Relaxed surfaces of ZrAu3 (Pmmn)

Miller indices refer to the conventional cell with roughly a = 4.9 Å, b = 6.1 Å, c = 4.9 Å. A slab's termination, or an adsorbate's site, needn't be the most stable one. Unless it was free, the lattice is the bulk crystal's, which may come from another functional.

A (100) slab (12 Au and 4 Zr atoms), relaxed in RPBE:
16
Lattice="4.9984 0 0 0 6.2178 0 0 0 22.3614" pbc="T T F"
Au 1.695 3.143 7.397
Au 1.695 6.184 7.397
Au 4.208 1.554 7.469
Zr 4.234 4.663 7.675
Zr 0.828 1.554 9.809
Au 3.326 3.139 9.98
Au 0.783 4.663 10.032
Au 3.326 6.187 9.98
Au 4.215 1.554 12.329
Au 1.672 0.03 12.381
Au 1.672 3.078 12.381
Zr 4.171 4.663 12.553
Zr 0.764 1.554 14.686
Au 0.79 4.663 14.892
Au 3.303 0.034 14.965
Au 3.303 3.075 14.965

A (100) slab with O added as an adsorbate (24 Au, 1 O and 8 Zr atoms), relaxed in RPBE with the first 16 atoms held:
33
Lattice="4.9984 6.2178 0 -4.9984 6.2178 0 0 0 22.3614" pbc="T T F"
Au 1.695 3.143 6.147
Au -3.303 6.184 6.147
Au 1.695 6.184 6.147
Au 1.695 9.361 6.147
Au -0.79 1.554 6.219
Au -0.79 7.772 6.219
Zr -0.764 4.663 6.425
Zr -0.764 10.881 6.425
Zr 0.828 1.554 8.559
Zr 0.828 7.772 8.559
Au -1.672 3.139 8.73
Au -1.672 6.187 8.73
Au 3.326 6.187 8.73
Au -1.672 9.357 8.73
Au 0.783 4.663 8.782
Au 0.783 10.881 8.782
Au -0.799 1.554 11.079
Au 1.67 3.078 11.102
Au -3.328 6.249 11.102
Au -0.774 7.772 11.076
Au 1.654 6.273 11.152
Au 1.654 9.271 11.151
Zr -0.828 4.661 11.258
Zr -0.828 10.883 11.257
Zr 0.816 1.555 13.378
Au -1.608 3.189 13.625
Au 0.828 4.673 13.607
Au 3.391 6.138 13.626
Au 0.828 10.87 13.607
Au -1.678 6.246 13.656
Au -1.678 9.299 13.656
Zr 0.852 7.771 13.921
O 1.371 7.768 15.613

A (100) slab (24 Au and 8 Zr atoms), relaxed in RPBE with the first 16 atoms held:
32
Lattice="4.9984 6.2178 0 -4.9984 6.2178 0 0 0 22.3614" pbc="T T F"
Au 1.695 3.143 6.147
Au -3.303 6.184 6.147
Au 1.695 6.184 6.147
Au 1.695 9.361 6.147
Au -0.79 1.554 6.219
Au -0.79 7.772 6.219
Zr -0.764 4.663 6.425
Zr -0.764 10.881 6.425
Zr 0.828 1.554 8.559
Zr 0.828 7.772 8.559
Au -1.672 3.139 8.73
Au -1.672 6.187 8.73
Au 3.326 6.187 8.73
Au -1.672 9.357 8.73
Au 0.783 4.663 8.782
Au 0.783 10.881 8.782
Au -0.776 1.554 11.074
Au 1.68 3.076 11.131
Au 1.68 6.245 11.129
Au -3.318 6.25 11.131
Au -0.775 7.772 11.076
Au 1.68 9.299 11.13
Zr -0.82 4.662 11.302
Zr -0.82 10.882 11.302
Zr 0.773 1.555 13.431
Zr 0.78 7.771 13.432
Au 0.806 4.665 13.64
Au 0.806 10.879 13.639
Au -1.681 3.078 13.72
Au 3.318 6.248 13.719
Au -1.682 6.254 13.715
Au -1.681 9.289 13.714
